Relaxed crystal structures

La6AsS5 (C2/m), relaxed in r2SCAN:
{"group": "C2/m", "cell": {"a": 7.279, "b": 12.607, "c": 7.279, "beta": 109.49}, "sites": [["La", "4i", 0.2518, 0, 0.7479], ["La", "8j", 0.248, 0.3322, 0.7475], ["As", "2a", 0, 0, 0], ["S", "2d", 0, 0.5, 0.5], ["S", "4g", 0, 0.333, 0], ["S", "4h", 0, 0.1652, 0.5]]}

Ba2La3As2S3 (I4/mmm), relaxed in r2SCAN:
{"group": "I4/mmm", "cell": {"a": 4.39, "c": 31.206}, "sites": [["La", "2a", 0, 0, 0], ["As", "4e", 0, 0, 0.0958], ["Ba", "4e", 0, 0, 0.1995], ["S", "4e", 0, 0, 0.3055], ["La", "4e", 0, 0, 0.4026], ["S", "2b", 0, 0, 0.5]]}

Ba2La5As4S3 (I4/mmm), relaxed in r2SCAN:
{"group": "I4/mmm", "cell": {"a": 4.39, "c": 43.629}, "sites": [["La", "2a", 0, 0, 0], ["As", "4e", 0, 0, 0.0689], ["La", "4e", 0, 0, 0.1403], ["S", "4e", 0, 0, 0.2105], ["Ba", "4e", 0, 0, 0.2865], ["As", "4e", 0, 0, 0.361], ["La", "4e", 0, 0, 0.4305], ["S", "2b", 0, 0, 0.5]]}

Ba2Ac3As2S3 (I4/mmm), relaxed in r2SCAN:
{"group": "I4/mmm", "cell": {"a": 4.496, "c": 31.853}, "sites": [["Ac", "2a", 0, 0, 0], ["As", "4e", 0, 0, 0.0978], ["Ba", "4e", 0, 0, 0.2007], ["S", "4e", 0, 0, 0.3029], ["Ac", "4e", 0, 0, 0.3999], ["S", "2b", 0, 0, 0.5]]}

Ba2Ac3AsS4 (I4/mmm), relaxed in r2SCAN:
{"group": "I4/mmm", "cell": {"a": 4.444, "c": 31.437}, "sites": [["Ac", "2a", 0, 0, 0], ["S", "4e", 0, 0, 0.0994], ["Ba", "4e", 0, 0, 0.2003], ["S", "4e", 0, 0, 0.3033], ["Ac", "4e", 0, 0, 0.4008], ["As", "2b", 0, 0, 0.5]]}

Ba2Ac5As3S4 (I4/mmm), relaxed in r2SCAN:
{"group": "I4/mmm", "cell": {"a": 4.481, "c": 44.307}, "sites": [["Ac", "2a", 0, 0, 0], ["As", "4e", 0, 0, 0.0734], ["Ac", "4e", 0, 0, 0.1431], ["S", "4e", 0, 0, 0.2122], ["Ba", "4e", 0, 0, 0.2851], ["S", "4e", 0, 0, 0.3568], ["Ac", "4e", 0, 0, 0.4287], ["As", "2b", 0, 0, 0.5]]}

Ba2La5As3S4 (I4/mmm), relaxed in r2SCAN:
{"group": "I4/mmm", "cell": {"a": 4.36, "c": 43.147}, "sites": [["La", "2a", 0, 0, 0], ["As", "4e", 0, 0, 0.0722], ["La", "4e", 0, 0, 0.1411], ["S", "4e", 0, 0, 0.2104], ["Ba", "4e", 0, 0, 0.2864], ["S", "4e", 0, 0, 0.3591], ["La", "4e", 0, 0, 0.4293], ["As", "2b", 0, 0, 0.5]]}

Ba2LaAc2AsS4 (I4/mmm), relaxed in r2SCAN:
{"group": "I4/mmm", "cell": {"a": 4.402, "c": 31.311}, "sites": [["La", "2a", 0, 0, 0], ["S", "4e", 0, 0, 0.0978], ["Ba", "4e", 0, 0, 0.1999], ["S", "4e", 0, 0, 0.3035], ["Ac", "4e", 0, 0, 0.4018], ["As", "2b", 0, 0, 0.5]]}

Ba2La7As3S6 (I4/mmm), relaxed in r2SCAN:
{"group": "I4/mmm", "cell": {"a": 4.317, "c": 54.969}, "sites": [["La", "2a", 0, 0, 0], ["S", "4e", 0, 0, 0.0547], ["La", "4e", 0, 0, 0.1096], ["S", "4e", 0, 0, 0.1642], ["Ba", "4e", 0, 0, 0.2213], ["S", "4e", 0, 0, 0.2812], ["La", "4e", 0, 0, 0.3358], ["As", "4e", 0, 0, 0.3902], ["La", "4e", 0, 0, 0.4449], ["As", "2b", 0, 0, 0.5]]}

Ba2La3AsSe2S2 (I4/mmm), relaxed in r2SCAN:
{"group": "I4/mmm", "cell": {"a": 4.405, "c": 31.195}, "sites": [["La", "2a", 0, 0, 0], ["Se", "4e", 0, 0, 0.0982], ["Ba", "4e", 0, 0, 0.2005], ["S", "4e", 0, 0, 0.3054], ["La", "4e", 0, 0, 0.4032], ["As", "2b", 0, 0, 0.5]]}

Ba2La3AsSe2S2 (I4/mmm), relaxed in PBEsol:
{"group": "I4/mmm", "cell": {"a": 4.34, "c": 30.729}, "sites": [["La", "2a", 0, 0, 0], ["Se", "4e", 0, 0, 0.0984], ["Ba", "4e", 0, 0, 0.2008], ["S", "4e", 0, 0, 0.3056], ["La", "4e", 0, 0, 0.4024], ["As", "2b", 0, 0, 0.5]]}

Ba2La5As2Se3S2 (I4/mmm), relaxed in PBEsol:
{"group": "I4/mmm", "cell": {"a": 4.325, "c": 42.857}, "sites": [["La", "2a", 0, 0, 0], ["As", "4e", 0, 0, 0.0707], ["La", "4e", 0, 0, 0.1406], ["S", "4e", 0, 0, 0.2102], ["Ba", "4e", 0, 0, 0.2855], ["Se", "4e", 0, 0, 0.359], ["La", "4e", 0, 0, 0.4297], ["Se", "2b", 0, 0, 0.5]]}

Ba2La7As3Se4S2 (I4/mmm), relaxed in r2SCAN:
{"group": "I4/mmm", "cell": {"a": 4.379, "c": 55.779}, "sites": [["La", "2a", 0, 0, 0], ["Se", "4e", 0, 0, 0.0549], ["La", "4e", 0, 0, 0.1099], ["Se", "4e", 0, 0, 0.1649], ["Ba", "4e", 0, 0, 0.2223], ["S", "4e", 0, 0, 0.2811], ["La", "4e", 0, 0, 0.3357], ["As", "4e", 0, 0, 0.39], ["La", "4e", 0, 0, 0.4447], ["As", "2b", 0, 0, 0.5]]}

Ba2La7As3Se6 (I4/mmm), relaxed in r2SCAN:
{"group": "I4/mmm", "cell": {"a": 4.415, "c": 56.26}, "sites": [["La", "2a", 0, 0, 0], ["Se", "4e", 0, 0, 0.0543], ["La", "4e", 0, 0, 0.1088], ["Se", "4e", 0, 0, 0.1635], ["Ba", "4e", 0, 0, 0.2211], ["Se", "4e", 0, 0, 0.2817], ["La", "4e", 0, 0, 0.3379], ["As", "4e", 0, 0, 0.3913], ["La", "4e", 0, 0, 0.4454], ["As", "2b", 0, 0, 0.5]]}

Ba2La5As3S4 (R3m), relaxed in r2SCAN:
{"group": "R3m", "cell": {"a": 4.355, "c": 74.981}, "sites": [["S", "3a", 0, 0, 0], ["Ba", "3a", 0, 0, 0.3587], ["S", "3a", 0, 0, 0.7182], ["La", "3a", 0, 0, 0.0744], ["As", "3a", 0, 0, 0.4303], ["La", "3a", 0, 0, 0.7878], ["As", "3a", 0, 0, 0.1451], ["La", "3a", 0, 0, 0.5012], ["S", "3a", 0, 0, 0.8572], ["La", "3a", 0, 0, 0.2133], ["As", "3a", 0, 0, 0.5697], ["La", "3a", 0, 0, 0.9257], ["S", "3a", 0, 0, 0.2819], ["Ba", "3a", 0, 0, 0.6412]]}

Ba2La5As3S4 (R-3m), relaxed in r2SCAN:
{"group": "R-3m", "cell": {"a": 4.347, "c": 75.19}, "sites": [["La", "3a", 0, 0, 0], ["As", "6c", 0, 0, 0.3574], ["La", "6c", 0, 0, 0.7133], ["S", "6c", 0, 0, 0.0695], ["Ba", "6c", 0, 0, 0.4288], ["S", "6c", 0, 0, 0.7878], ["La", "6c", 0, 0, 0.1438], ["As", "3b", 0, 0, 0.5]]}
